Relaxed structures from a DFT study of Ti on P's site in free-standing monolayer phosphorene

They can include metastable forms and reference structures, such as a clean host or a free molecule. Learned potentials proposed many of the starting structures, and made any amorphous part.

A slab (P143Ti, charge -1), relaxed in r2SCAN+rVV10:
144
Lattice="19.7268 0 0 0 27.5215 0 0 0 18" pbc="T T F"
P 0 27.145 7.417
P 4.966 25.596 7.919
P 8.235 25.589 7.944
P 11.492 25.589 7.944
P 14.761 25.595 7.918
P 1.616 25.705 7.896
P 18.111 25.704 7.895
P 3.353 27.101 7.921
P 6.609 27.073 7.889
P 9.864 27.067 7.904
P 13.119 27.073 7.887
P 16.374 27.099 7.919
P 8.219 2.793 8.012
P 11.509 2.793 8.012
P 4.934 2.739 8.09
P 14.794 2.739 8.09
P 6.553 4.239 8.145
P 13.175 4.239 8.145
P 9.864 4.263 8.114
P 9.864 22.443 8.128
P 3.236 4.14 8.243
P 16.491 4.141 8.242
P 8.204 20.989 8.238
P 11.524 20.989 8.238
P 0 22.499 8.195
P 6.572 22.476 8.164
P 13.155 22.476 8.165
P 3.265 22.565 8.237
P 16.463 22.565 8.237
P 1.646 2.595 8.255
P 18.081 2.596 8.253
P 0 4.048 8.282
P 8.215 7.328 8.327
P 11.513 7.329 8.327
P 1.663 21.055 8.277
P 4.888 21.062 8.287
P 14.84 21.062 8.288
P 18.065 21.055 8.277
P 1.637 7.26 8.402
P 4.919 7.296 8.361
P 14.809 7.296 8.361
P 18.09 7.26 8.402
P 0 8.73 8.447
P 3.264 8.745 8.434
P 16.463 8.746 8.435
P 6.555 8.777 8.405
P 9.864 8.794 8.391
P 13.172 8.777 8.405
P 8.213 16.454 8.441
P 11.515 16.454 8.442
P 0 17.943 8.431
P 3.289 17.932 8.419
P 6.565 17.923 8.4
P 9.864 17.915 8.396
P 13.163 17.923 8.401
P 16.439 17.932 8.42
P 1.64 11.873 8.495
P 4.924 11.877 8.483
P 8.216 11.882 8.473
P 11.512 11.882 8.473
P 14.803 11.877 8.484
P 18.087 11.873 8.495
P 0 13.343 8.502
P 3.28 13.344 8.496
P 6.568 13.346 8.486
P 9.864 13.348 8.479
P 13.159 13.346 8.486
P 16.447 13.344 8.497
P 1.64 16.472 8.465
P 4.924 16.454 8.452
P 14.804 16.454 8.453
P 18.088 16.472 8.465
Ti -0.001 27.166 9.785
P 3.379 0.275 10.047
P 16.349 0.274 10.044
P 6.633 0.352 9.988
P 9.864 0.381 9.988
P 13.095 0.351 9.986
P 8.236 1.835 10.038
P 11.493 1.834 10.037
P 1.376 25.081 10.035
P 18.352 25.081 10.034
P 4.988 1.774 10.103
P 14.74 1.772 10.102
P 4.967 24.941 10.059
P 8.233 24.869 10.076
P 11.494 24.869 10.076
P 14.761 24.942 10.059
P 1.623 1.497 10.204
P 18.103 1.498 10.202
P 0 23.368 10.249
P 6.569 23.437 10.184
P 9.864 23.398 10.155
P 13.158 23.437 10.185
P 3.236 23.624 10.228
P 16.492 23.625 10.228
P 6.586 4.914 10.286
P 9.864 4.927 10.26
P 13.142 4.914 10.286
P 0 4.837 10.386
P 3.3 4.873 10.357
P 16.427 4.873 10.357
P 1.638 6.323 10.448
P 18.09 6.323 10.448
P 4.931 6.365 10.404
P 8.221 6.392 10.364
P 11.507 6.392 10.365
P 14.797 6.365 10.404
P 9.864 18.825 10.447
P 1.647 20.333 10.404
P 4.927 20.322 10.407
P 8.219 20.297 10.372
P 11.508 20.297 10.372
P 14.801 20.322 10.407
P 18.081 20.333 10.404
P 0 9.533 10.548
P 3.286 9.536 10.539
P 6.574 9.543 10.516
P 9.864 9.546 10.506
P 13.153 9.543 10.516
P 16.442 9.536 10.539
P 8.218 11.017 10.545
P 11.51 11.017 10.545
P 8.218 15.663 10.544
P 11.51 15.663 10.544
P 6.565 18.839 10.451
P 13.163 18.84 10.452
P 0 18.864 10.481
P 3.283 18.851 10.47
P 16.445 18.851 10.471
P 1.642 11.008 10.57
P 4.928 11.012 10.557
P 14.8 11.012 10.557
P 18.086 11.008 10.57
P 0.001 14.194 10.583
P 3.285 14.193 10.578
P 6.575 14.189 10.568
P 9.864 14.191 10.561
P 13.153 14.189 10.569
P 16.443 14.193 10.578
P 1.643 15.667 10.564
P 4.931 15.663 10.555
P 14.796 15.663 10.555
P 18.085 15.668 10.565

A slab (P143Ti, charge -1, net moment 2 μB), relaxed in r2SCAN+rVV10:
144
Lattice="19.7268 0 0 0 27.5215 0 0 0 18" pbc="T T F"
P 19.708 27.045 7.444
P 18.071 25.618 7.949
P 1.652 25.657 7.908
P 16.4 27.073 7.937
P 4.949 25.644 7.998
P 8.231 25.602 8.013
P 11.497 25.591 8.007
P 14.767 25.585 7.966
P 3.314 27.131 8.004
P 6.612 27.098 7.975
P 9.868 27.073 7.98
P 13.132 27.067 7.96
P 4.944 2.742 8.148
P 14.81 2.744 8.119
P 8.231 2.784 8.08
P 11.522 2.781 8.068
P 18.098 2.632 8.249
P 6.569 4.233 8.19
P 13.182 4.232 8.179
P 9.877 4.251 8.16
P 11.503 20.993 8.247
P 6.562 22.496 8.195
P 9.853 22.459 8.163
P 13.145 22.467 8.168
P 16.435 22.522 8.217
P 19.707 22.515 8.201
P 3.258 22.564 8.241
P 1.66 2.617 8.344
P 0.024 4.082 8.3
P 3.255 4.159 8.274
P 16.496 4.163 8.251
P 8.223 7.33 8.336
P 11.519 7.33 8.335
P 8.193 21.008 8.256
P 14.81 21.024 8.266
P 18.066 21.047 8.269
P 1.641 21.071 8.29
P 4.884 21.073 8.302
P 1.645 7.27 8.394
P 4.93 7.303 8.363
P 14.811 7.304 8.359
P 18.094 7.273 8.391
P 0.007 8.741 8.43
P 3.275 8.754 8.422
P 6.567 8.784 8.399
P 9.871 8.796 8.389
P 13.174 8.784 8.399
P 16.464 8.756 8.419
P 1.636 16.47 8.441
P 4.917 16.463 8.436
P 8.205 16.46 8.428
P 11.504 16.456 8.423
P 14.794 16.455 8.429
P 18.08 16.468 8.437
P 3.279 17.936 8.406
P 6.559 17.93 8.395
P 9.856 17.92 8.387
P 13.152 17.925 8.386
P 16.433 17.93 8.395
P 19.721 17.939 8.405
P 1.641 11.877 8.467
P 4.926 11.881 8.462
P 8.217 11.887 8.455
P 11.51 11.889 8.455
P 14.8 11.883 8.459
P 18.086 11.879 8.466
P 0 13.347 8.473
P 3.282 13.348 8.472
P 16.445 13.349 8.468
P 6.569 13.351 8.466
P 9.863 13.354 8.46
P 13.157 13.354 8.463
Ti 0.108 27.243 9.813
P 16.392 0.293 10.049
P 3.355 0.333 10.14
P 6.64 0.369 10.071
P 9.881 0.385 10.065
P 13.125 0.355 10.054
P 8.253 1.845 10.116
P 11.516 1.837 10.102
P 14.776 1.778 10.136
P 4.961 24.949 10.129
P 8.232 24.868 10.139
P 11.505 24.851 10.129
P 14.778 24.896 10.104
P 1.498 25.02 10.067
P 18.199 25.066 10.141
P 18.134 1.539 10.188
P 4.996 1.794 10.17
P 6.562 23.434 10.227
P 9.861 23.389 10.202
P 13.164 23.404 10.203
P 19.692 23.447 10.241
P 16.476 23.513 10.241
P 6.593 4.94 10.321
P 9.875 4.945 10.296
P 13.155 4.932 10.313
P 3.249 23.579 10.26
P 1.658 1.639 10.36
P 0.005 4.876 10.401
P 3.312 4.908 10.382
P 16.44 4.898 10.366
P 4.942 6.398 10.416
P 8.233 6.412 10.383
P 11.519 6.41 10.382
P 14.807 6.386 10.409
P 18.094 6.359 10.447
P 9.854 18.818 10.445
P 13.151 18.822 10.445
P 1.632 20.317 10.407
P 4.917 20.311 10.415
P 8.21 20.291 10.384
P 11.501 20.286 10.377
P 14.79 20.303 10.393
P 18.075 20.318 10.395
P 1.646 6.357 10.451
P 0.003 9.547 10.53
P 3.288 9.55 10.524
P 6.578 9.557 10.507
P 9.867 9.561 10.5
P 13.157 9.559 10.507
P 16.444 9.551 10.522
P 1.644 11.021 10.546
P 4.93 11.024 10.539
P 8.221 11.032 10.531
P 11.512 11.032 10.531
P 14.803 11.027 10.538
P 18.088 11.022 10.546
P 6.57 14.191 10.549
P 9.859 14.193 10.543
P 13.15 14.193 10.547
P 1.638 15.666 10.54
P 4.925 15.663 10.536
P 8.213 15.665 10.528
P 11.504 15.665 10.526
P 14.794 15.666 10.532
P 18.081 15.667 10.539
P 3.272 18.841 10.465
P 6.558 18.832 10.452
P 16.438 18.838 10.453
P 19.716 18.845 10.463
P 3.281 14.193 10.555
P 16.439 14.194 10.552
P 19.723 14.193 10.556

A slab (P143Ti, charge -1, net moment 2 μB), relaxed in HSE06:
144
Lattice="19.7035 0 0 0 27.4992 0 0 0 18" pbc="T T F"
P 18.003 25.543 7.632
P 19.641 27.04 7.556
P 1.628 25.661 7.844
P 13.088 27.047 7.836
P 16.382 27.046 7.815
P 4.913 25.623 7.924
P 8.2 25.573 7.917
P 11.464 25.561 7.892
P 14.735 25.582 7.852
P 9.838 27.041 7.87
P 3.292 27.122 7.939
P 6.582 27.066 7.883
P 14.802 2.733 8.041
P 8.225 2.792 7.98
P 11.513 2.786 7.975
P 0.002 22.453 8.035
P 4.943 2.761 8.051
P 6.569 4.245 8.099
P 13.181 4.225 8.101
P 9.872 4.255 8.067
P 11.487 20.975 8.146
P 9.838 22.439 8.061
P 3.252 22.532 8.14
P 6.552 22.476 8.097
P 13.125 22.452 8.064
P 16.422 22.507 8.104
P 16.496 4.137 8.206
P 3.264 4.187 8.178
P 8.222 7.329 8.244
P 11.513 7.323 8.247
P 1.66 21.015 8.17
P 8.181 20.988 8.157
P 14.796 21.022 8.175
P 18.041 21.016 8.158
P 4.882 21.05 8.2
P 1.681 2.639 8.267
P 18.085 2.595 8.285
P 0.013 4.065 8.258
P 1.648 7.261 8.316
P 4.935 7.303 8.274
P 14.8 7.293 8.28
P 18.078 7.256 8.321
P 3.275 8.747 8.334
P 16.452 8.742 8.339
P 6.568 8.784 8.307
P 9.869 8.791 8.299
P 13.167 8.775 8.311
P 1.641 16.446 8.336
P 4.918 16.442 8.335
P 8.2 16.444 8.327
P 11.494 16.443 8.324
P 14.781 16.441 8.329
P 18.062 16.444 8.332
P -0.001 17.912 8.295
P 3.281 17.914 8.301
P 6.556 17.911 8.292
P 9.847 17.906 8.286
P 13.14 17.909 8.287
P 16.42 17.911 8.292
P 0.009 8.729 8.35
P 1.645 11.862 8.374
P 4.927 11.869 8.365
P 8.214 11.876 8.358
P 11.502 11.876 8.358
P 14.788 11.869 8.366
P 18.069 11.862 8.374
P 0.005 13.331 8.376
P 3.283 13.333 8.373
P 6.567 13.338 8.367
P 9.858 13.343 8.361
P 13.147 13.339 8.366
P 16.431 13.334 8.372
P 18.124 24.966 9.791
P 13.086 0.336 9.92
P 9.862 0.379 9.942
P 16.369 0.253 9.955
P 6.632 0.374 9.96
P 14.752 1.732 10.027
P 8.245 1.844 9.999
P 11.495 1.829 9.989
P 19.666 23.422 10.04
P 8.211 24.845 10.031
P 11.478 24.836 10.008
P 4.939 24.913 10.039
P 14.732 24.902 9.978
P 1.521 24.965 9.974
Ti 0.11 27.264 9.995
P 3.356 0.359 10.058
P 5.003 1.809 10.064
P 6.548 23.406 10.121
P 9.842 23.368 10.088
P 13.134 23.39 10.083
P 16.439 23.525 10.109
P 6.596 4.944 10.22
P 9.868 4.945 10.192
P 13.144 4.927 10.222
P 3.24 23.522 10.165
P 18.044 1.568 10.255
P 1.695 1.7 10.269
P 0.018 4.882 10.334
P 3.323 4.916 10.281
P 16.419 4.897 10.298
P 4.949 6.405 10.316
P 8.232 6.415 10.279
P 11.511 6.405 10.281
P 14.791 6.386 10.321
P 3.273 18.814 10.348
P 6.554 18.81 10.338
P 9.844 18.801 10.331
P 13.135 18.807 10.332
P 16.42 18.815 10.336
P 19.696 18.816 10.339
P 1.632 20.286 10.283
P 4.913 20.285 10.301
P 8.201 20.272 10.272
P 11.488 20.27 10.264
P 14.775 20.282 10.282
P 18.058 20.289 10.272
P 1.658 6.363 10.364
P 18.075 6.356 10.369
P 0.009 9.542 10.433
P 3.292 9.545 10.422
P 16.429 9.546 10.425
P 6.579 9.555 10.403
P 9.863 9.557 10.396
P 13.146 9.553 10.405
P 1.649 11.015 10.442
P 4.932 11.02 10.432
P 8.22 11.028 10.424
P 11.506 11.027 10.424
P 14.79 11.02 10.433
P 18.072 11.015 10.443
P 0.001 14.179 10.444
P 3.283 14.178 10.442
P 6.569 14.178 10.437
P 9.854 14.183 10.431
P 13.139 14.181 10.436
P 16.423 14.18 10.441
P 4.925 15.648 10.423
P 1.642 15.65 10.425
P 8.209 15.651 10.416
P 11.497 15.653 10.414
P 14.781 15.651 10.419
P 18.064 15.652 10.422

A slab (P143Ti, charge -2, net moment 1 μB), relaxed in r2SCAN+rVV10:
144
Lattice="19.7268 0 0 0 27.5215 0 0 0 18" pbc="T T F"
P 0.016 27.044 7.4
P 8.269 25.619 8.006
P 11.539 25.584 8.015
P 1.684 25.687 7.972
P 4.981 25.683 8.026
P 13.216 27.012 8.029
P 6.655 27.121 7.976
P 9.921 27.081 7.976
P 16.422 27.075 8.037
P 4.982 2.765 8.143
P 8.267 2.805 8.072
P 11.559 2.791 8.068
P 14.835 2.759 8.132
P 14.848 25.528 8.107
P 3.347 27.167 8.054
P 6.606 4.258 8.185
P 9.916 4.265 8.157
P 13.21 4.251 8.18
P 14.746 20.876 8.238
P 9.832 22.425 8.17
P 13.136 22.392 8.162
P 6.538 22.488 8.22
P 18.147 25.691 8.198
P 18.123 2.65 8.258
P 0.049 4.101 8.321
P 3.286 4.175 8.281
P 16.517 4.183 8.261
P 8.239 7.35 8.336
P 11.532 7.351 8.338
P 8.16 20.991 8.278
P 11.474 20.956 8.264
P 16.358 22.438 8.343
P 3.242 22.604 8.33
P 1.687 2.637 8.392
P 1.656 7.281 8.409
P 4.943 7.319 8.368
P 14.824 7.319 8.369
P 18.105 7.285 8.407
P 0.018 8.752 8.45
P 3.284 8.766 8.439
P 6.579 8.8 8.41
P 9.884 8.817 8.4
P 13.188 8.802 8.412
P 16.476 8.77 8.436
P 6.535 17.922 8.439
P 9.833 17.887 8.408
P 13.113 17.897 8.41
P 16.42 17.949 8.45
P 4.844 21.084 8.358
P 18.074 21.067 8.366
P 1.571 21.177 8.418
P 19.636 22.631 8.404
P 1.634 11.888 8.504
P 4.917 11.886 8.494
P 8.207 11.89 8.483
P 11.506 11.898 8.48
P 14.801 11.896 8.488
P 18.084 11.892 8.5
P 3.275 13.356 8.512
P 6.559 13.355 8.499
P 9.852 13.358 8.493
P 13.153 13.364 8.492
P 16.444 13.364 8.503
P 19.723 13.361 8.514
P 8.173 16.443 8.469
P 11.473 16.409 8.452
P 1.616 16.488 8.503
P 4.884 16.471 8.49
P 14.786 16.46 8.466
P 18.072 16.49 8.495
P 3.254 17.955 8.466
P 19.71 17.965 8.481
Ti 0.218 27.347 9.743
P 16.415 0.341 10.117
P 6.692 0.396 10.069
P 9.924 0.397 10.058
P 13.169 0.361 10.1
P 11.559 1.842 10.102
P 8.305 1.865 10.106
P 11.52 24.805 10.113
P 8.257 24.871 10.127
P 1.5 25.093 10.146
P 3.412 0.381 10.188
P 18.184 1.57 10.195
P 5.059 1.829 10.166
P 14.798 1.819 10.16
P 9.858 23.376 10.195
P 13.158 23.354 10.198
P 6.579 23.458 10.236
P 14.851 24.735 10.226
P 5.001 24.986 10.151
P 13.171 4.947 10.316
P 6.62 4.956 10.319
P 9.9 4.959 10.294
P 3.272 23.659 10.314
P 1.74 1.722 10.434
P 0.021 4.892 10.419
P 3.34 4.921 10.388
P 16.457 4.911 10.377
P 4.967 6.413 10.419
P 8.258 6.427 10.38
P 11.539 6.426 10.382
P 14.824 6.399 10.418
P 8.193 20.278 10.405
P 11.477 20.255 10.397
P 14.737 20.293 10.392
P 16.4 23.21 10.362
P 19.639 23.591 10.439
P 18.452 25.488 10.357
P 1.669 6.367 10.463
P 18.108 6.375 10.463
P 3.292 9.549 10.545
P 6.582 9.554 10.524
P 9.873 9.565 10.515
P 13.161 9.565 10.524
P 16.447 9.557 10.542
P 6.534 18.832 10.492
P 9.827 18.797 10.46
P 13.119 18.784 10.464
P 16.404 18.846 10.506
P 3.246 18.865 10.524
P 19.7 18.859 10.544
P 1.608 20.346 10.508
P 4.902 20.321 10.467
P 18.049 20.327 10.48
P 0.005 9.549 10.552
P 1.647 11.021 10.577
P 4.933 11.022 10.567
P 8.221 11.031 10.555
P 11.516 11.038 10.553
P 14.806 11.034 10.563
P 18.091 11.025 10.575
P 3.267 14.19 10.599
P 6.551 14.185 10.586
P 9.84 14.175 10.583
P 13.141 14.191 10.578
P 16.427 14.201 10.589
P 19.711 14.199 10.6
P 11.483 15.65 10.56
P 1.628 15.668 10.595
P 4.909 15.66 10.585
P 8.197 15.652 10.571
P 14.78 15.671 10.569
P 18.069 15.675 10.59

A slab (P143Ti, charge -2, net moment 3 μB), relaxed in r2SCAN+rVV10:
144
Lattice="19.7268 0 0 0 27.5215 0 0 0 18" pbc="T T F"
P 19.698 27.037 7.456
P 18.056 25.599 7.922
P 1.648 25.659 7.92
P 16.395 27.062 7.937
P 4.943 25.647 8.01
P 8.225 25.599 8.012
P 11.487 25.588 8.002
P 14.756 25.583 7.966
P 3.309 27.133 8.024
P 6.609 27.096 7.982
P 9.861 27.07 7.98
P 13.121 27.063 7.958
P 14.808 2.743 8.123
P 8.233 2.785 8.08
P 11.519 2.781 8.068
P 4.952 2.748 8.15
P 6.575 4.238 8.189
P 13.18 4.23 8.178
P 9.877 4.253 8.155
P 8.189 21.007 8.245
P 11.495 20.99 8.233
P 6.56 22.496 8.195
P 9.848 22.457 8.157
P 13.136 22.464 8.162
P 16.432 22.518 8.208
P 19.71 22.509 8.198
P 3.257 22.562 8.242
P 18.099 2.627 8.266
P 0.026 4.076 8.312
P 3.262 4.162 8.273
P 16.496 4.159 8.256
P 8.226 7.333 8.324
P 11.517 7.332 8.324
P 14.803 21.026 8.255
P 18.065 21.043 8.262
P 1.644 21.066 8.283
P 4.883 21.073 8.299
P 1.667 2.617 8.364
P 1.647 7.272 8.393
P 4.936 7.307 8.357
P 14.808 7.305 8.353
P 18.094 7.274 8.39
P 0.007 8.742 8.423
P 3.278 8.755 8.413
P 6.572 8.788 8.384
P 9.871 8.799 8.373
P 13.171 8.785 8.385
P 16.462 8.756 8.41
P 4.929 11.883 8.445
P 8.218 11.888 8.434
P 11.506 11.89 8.433
P 14.796 11.885 8.442
P 6.572 13.352 8.444
P 9.861 13.357 8.436
P 13.153 13.354 8.442
P 1.637 16.47 8.426
P 4.919 16.462 8.419
P 8.203 16.46 8.406
P 11.498 16.454 8.401
P 14.79 16.455 8.409
P 18.079 16.467 8.421
P 3.281 17.935 8.395
P 6.559 17.93 8.378
P 9.852 17.92 8.367
P 13.145 17.922 8.368
P 16.43 17.928 8.381
P 19.72 17.936 8.393
P 1.643 11.879 8.454
P 18.084 11.88 8.452
P 0 13.347 8.457
P 3.284 13.348 8.454
P 16.442 13.349 8.45
Ti 0.13 27.272 9.827
P 16.386 0.283 10.057
P 6.645 0.37 10.084
P 9.88 0.385 10.075
P 13.118 0.352 10.059
P 8.256 1.847 10.125
P 11.513 1.836 10.11
P 14.772 1.771 10.14
P 11.497 24.845 10.134
P 4.957 24.942 10.144
P 8.228 24.862 10.148
P 14.765 24.89 10.107
P 1.49 25.026 10.081
P 18.174 25.036 10.113
P 3.362 0.339 10.166
P 18.124 1.534 10.209
P 5.004 1.797 10.179
P 6.559 23.428 10.238
P 9.855 23.383 10.209
P 13.153 23.396 10.207
P 19.691 23.445 10.237
P 16.462 23.502 10.236
P 6.599 4.948 10.328
P 13.152 4.937 10.317
P 9.876 4.952 10.301
P 3.241 23.576 10.272
P 1.676 1.656 10.386
P 0.006 4.883 10.407
P 3.32 4.918 10.381
P 16.437 4.904 10.369
P 4.95 6.408 10.419
P 8.237 6.42 10.385
P 11.518 6.415 10.383
P 14.803 6.391 10.411
P 18.091 6.364 10.449
P 6.559 18.826 10.45
P 9.85 18.812 10.439
P 13.144 18.817 10.437
P 16.43 18.831 10.444
P 1.633 20.309 10.403
P 4.918 20.303 10.417
P 8.209 20.285 10.382
P 11.495 20.28 10.373
P 14.783 20.297 10.385
P 18.069 20.309 10.389
P 1.651 6.363 10.453
P 0.003 9.554 10.522
P 3.293 9.556 10.517
P 6.583 9.563 10.501
P 9.868 9.567 10.495
P 13.152 9.565 10.5
P 16.441 9.558 10.514
P 1.647 11.026 10.538
P 4.935 11.03 10.531
P 8.224 11.038 10.524
P 11.51 11.038 10.523
P 14.798 11.032 10.528
P 18.086 11.026 10.537
P 3.284 14.192 10.543
P 6.572 14.191 10.539
P 9.858 14.194 10.533
P 13.145 14.193 10.535
P 16.434 14.195 10.539
P 19.723 14.194 10.544
P 1.64 15.664 10.53
P 4.929 15.662 10.527
P 8.213 15.664 10.52
P 11.501 15.665 10.515
P 14.788 15.664 10.518
P 18.078 15.665 10.526
P 3.274 18.834 10.462
P 19.714 18.839 10.456

A slab (P143Ti, charge +1), relaxed in HSE06:
144
Lattice="19.7035 0 0 0 27.4992 0 0 0 18" pbc="T T F"
P 0 27.121 7.522
P 4.971 25.581 7.933
P 14.733 25.581 7.934
P 1.649 25.666 7.868
P 18.054 25.666 7.87
P 3.351 27.087 7.888
P 6.6 27.075 7.95
P 16.353 27.087 7.891
P 8.226 25.589 8.007
P 11.478 25.589 8.008
P 9.852 27.071 7.989
P 13.104 27.075 7.951
P 1.636 2.659 8.12
P 4.92 2.705 8.109
P 8.21 2.736 8.071
P 11.495 2.736 8.072
P 14.784 2.703 8.111
P 18.07 2.651 8.129
P 9.853 4.209 8.144
P -0.001 22.478 8.122
P 9.852 22.479 8.146
P -0.002 4.117 8.176
P 3.257 4.149 8.194
P 16.45 4.143 8.199
P 6.552 4.188 8.161
P 13.154 4.187 8.162
P 1.66 21.041 8.225
P 8.202 21.014 8.219
P 11.501 21.014 8.219
P 18.043 21.041 8.224
P 6.571 22.501 8.162
P 13.132 22.501 8.162
P 3.259 22.551 8.194
P 16.445 22.552 8.196
P 1.639 7.265 8.339
P 4.918 7.279 8.316
P 8.206 7.289 8.301
P 11.499 7.289 8.301
P 14.787 7.278 8.317
P 18.065 7.264 8.34
P 9.852 8.755 8.342
P 0 17.918 8.343
P 3.282 17.923 8.347
P 6.559 17.931 8.34
P 9.852 17.931 8.34
P 13.144 17.932 8.34
P 16.421 17.924 8.347
P 4.895 21.076 8.255
P 14.808 21.077 8.256
P 0 8.732 8.37
P 3.273 8.74 8.366
P 16.431 8.739 8.366
P 6.558 8.751 8.351
P 13.147 8.75 8.351
P 1.642 11.862 8.408
P 4.925 11.865 8.403
P 8.21 11.868 8.397
P 11.494 11.868 8.397
P 14.779 11.865 8.403
P 18.062 11.862 8.408
P 0 13.33 8.41
P 3.282 13.332 8.408
P 6.566 13.335 8.404
P 9.852 13.337 8.399
P 13.138 13.335 8.404
P 16.422 13.332 8.408
P 1.643 16.453 8.372
P 4.924 16.456 8.371
P 8.206 16.466 8.367
P 11.498 16.466 8.367
P 14.78 16.456 8.371
P 18.06 16.454 8.372
Ti 0.012 27.169 9.839
P 3.321 0.277 10.003
P 16.38 0.273 10.007
P 1.566 24.964 10.007
P 18.138 24.968 10.01
P 6.591 0.347 10.051
P 13.112 0.345 10.053
P 9.852 0.371 10.076
P 18.14 1.545 10.077
P 1.568 1.558 10.07
P 4.931 1.783 10.139
P 8.211 1.832 10.112
P 11.493 1.831 10.112
P 14.773 1.78 10.14
P -0.001 23.435 10.136
P 4.967 24.936 10.072
P 8.22 24.864 10.126
P 11.483 24.863 10.126
P 14.736 24.936 10.074
P 6.562 23.415 10.195
P 9.851 23.384 10.187
P 13.141 23.414 10.196
P 3.274 23.538 10.221
P 16.431 23.54 10.223
P 0.001 4.858 10.287
P 3.283 4.884 10.3
P 6.569 4.908 10.278
P 9.852 4.915 10.265
P 13.136 4.907 10.278
P 16.422 4.883 10.304
P 8.208 6.382 10.342
P 11.496 6.382 10.342
P 1.638 20.287 10.33
P 8.208 20.289 10.332
P 11.496 20.289 10.332
P 18.065 20.287 10.33
P 1.632 6.341 10.377
P 18.073 6.34 10.378
P 4.919 6.366 10.356
P 14.786 6.365 10.357
P 6.568 9.54 10.443
P 9.852 9.539 10.436
P 13.136 9.54 10.443
P 0 18.816 10.39
P 3.28 18.819 10.398
P 6.56 18.824 10.39
P 9.852 18.817 10.392
P 13.143 18.824 10.39
P 16.423 18.819 10.398
P 4.916 20.295 10.354
P 14.787 20.296 10.354
P 0 9.538 10.455
P 3.284 9.539 10.453
P 16.42 9.539 10.454
P 1.641 11.01 10.475
P 4.926 11.011 10.469
P 8.211 11.012 10.462
P 11.493 11.011 10.462
P 14.778 11.011 10.469
P 18.063 11.01 10.475
P 0 14.178 10.478
P 3.285 14.18 10.476
P 6.57 14.182 10.473
P 9.852 14.188 10.467
P 13.134 14.182 10.473
P 16.419 14.18 10.476
P 1.641 15.65 10.458
P 18.062 15.65 10.458
P 4.926 15.652 10.458
P 8.208 15.658 10.453
P 11.496 15.658 10.453
P 14.777 15.652 10.458

A slab (P143Ti, net moment 1 μB), relaxed in HSE06:
144
Lattice="19.7035 0 0 0 27.4992 0 0 0 18" pbc="T T F"
P 0 27.086 7.481
P 1.649 25.64 7.836
P 18.054 25.64 7.836
P 4.961 25.58 7.916
P 14.743 25.579 7.916
P 9.852 27.045 7.922
P 3.338 27.079 7.895
P 6.602 27.057 7.9
P 13.102 27.057 7.9
P 16.366 27.079 7.895
P 8.209 2.775 8.017
P 11.495 2.775 8.017
P 8.223 25.567 7.961
P 11.481 25.567 7.961
P 4.924 2.735 8.081
P 14.78 2.735 8.081
P 6.549 4.224 8.135
P 9.852 4.245 8.106
P 13.155 4.224 8.135
P 0 22.466 8.128
P 9.852 22.452 8.131
P 1.641 2.625 8.221
P 18.063 2.625 8.221
P 0 4.081 8.25
P 3.238 4.151 8.22
P 16.466 4.151 8.221
P 1.659 21.029 8.245
P 8.2 20.992 8.224
P 11.504 20.992 8.224
P 18.044 21.029 8.245
P 3.259 22.539 8.197
P 6.568 22.478 8.155
P 13.136 22.478 8.156
P 16.445 22.539 8.198
P 4.916 7.293 8.328
P 8.206 7.317 8.298
P 11.498 7.317 8.298
P 14.788 7.293 8.329
P 4.89 21.059 8.268
P 14.814 21.059 8.268
P 1.637 7.263 8.366
P 18.067 7.263 8.366
P 0 8.732 8.404
P 3.265 8.745 8.393
P 16.439 8.745 8.393
P 6.552 8.771 8.365
P 9.852 8.782 8.353
P 13.152 8.771 8.366
P 1.64 11.866 8.443
P 4.922 11.871 8.434
P 8.208 11.877 8.424
P 11.496 11.877 8.424
P 14.782 11.871 8.434
P 18.064 11.866 8.444
P 3.279 13.337 8.446
P 6.563 13.341 8.437
P 9.852 13.345 8.43
P 13.141 13.341 8.437
P 16.425 13.337 8.446
P 1.642 16.452 8.413
P 4.921 16.45 8.407
P 8.205 16.457 8.4
P 11.499 16.457 8.4
P 14.783 16.45 8.408
P 18.062 16.452 8.413
P 0 17.918 8.379
P 3.282 17.92 8.38
P 6.558 17.922 8.367
P 9.852 17.92 8.364
P 13.146 17.922 8.367
P 16.422 17.92 8.38
P 0 13.334 8.45
Ti 0.001 27.177 9.849
P 3.36 0.292 10.01
P 16.343 0.292 10.01
P 6.617 0.351 9.989
P 9.852 0.377 9.997
P 13.087 0.352 9.989
P 8.223 1.835 10.041
P 11.481 1.835 10.041
P 1.546 24.979 9.983
P 18.158 24.979 9.984
P 4.97 1.779 10.09
P 14.734 1.779 10.09
P 0 23.428 10.14
P 4.968 24.935 10.053
P 8.221 24.86 10.085
P 11.483 24.86 10.085
P 14.735 24.935 10.053
P 1.62 1.545 10.172
P 18.084 1.545 10.172
P 9.852 4.926 10.235
P 6.562 23.414 10.176
P 9.852 23.383 10.159
P 13.142 23.414 10.176
P 3.261 23.557 10.208
P 16.442 23.557 10.208
P 0 4.859 10.344
P 3.295 4.887 10.323
P 6.576 4.917 10.259
P 13.128 4.917 10.26
P 16.409 4.887 10.323
P 8.211 6.392 10.33
P 11.493 6.392 10.33
P 8.209 20.287 10.343
P 11.495 20.287 10.343
P 1.637 6.341 10.405
P 18.067 6.341 10.405
P 4.926 6.373 10.364
P 14.777 6.373 10.364
P 0 18.824 10.422
P 3.281 18.823 10.426
P 6.56 18.824 10.412
P 9.852 18.815 10.411
P 13.143 18.824 10.413
P 16.423 18.823 10.426
P 1.64 20.293 10.356
P 4.918 20.298 10.371
P 14.785 20.298 10.371
P 18.064 20.293 10.356
P 0 9.536 10.491
P 3.284 9.539 10.482
P 6.568 9.544 10.462
P 9.852 9.546 10.452
P 13.136 9.544 10.462
P 16.42 9.539 10.483
P 1.641 11.009 10.509
P 4.924 11.013 10.497
P 8.21 11.017 10.486
P 11.494 11.017 10.487
P 14.779 11.013 10.498
P 18.063 11.009 10.509
P 0 14.179 10.519
P 3.284 14.181 10.516
P 6.569 14.182 10.508
P 9.852 14.188 10.501
P 13.135 14.182 10.508
P 16.42 14.181 10.516
P 1.641 15.651 10.5
P 4.926 15.652 10.495
P 8.208 15.657 10.487
P 11.496 15.657 10.487
P 14.778 15.652 10.495
P 18.063 15.651 10.5
